Relaxed crystal structures

BiPO4 (P3221), relaxed in r2SCAN:
{"group": "P3_221", "cell": {"a": 7.004, "c": 6.473}, "sites": [["Bi", "3a", 0.4846, 0, "2/3"], ["P", "3b", 0.4387, 0, "1/6"], ["O", "6c", 0.3931, 0.158, 0.0382], ["O", "6c", 0.5005, 0.8768, 0.0066]]}
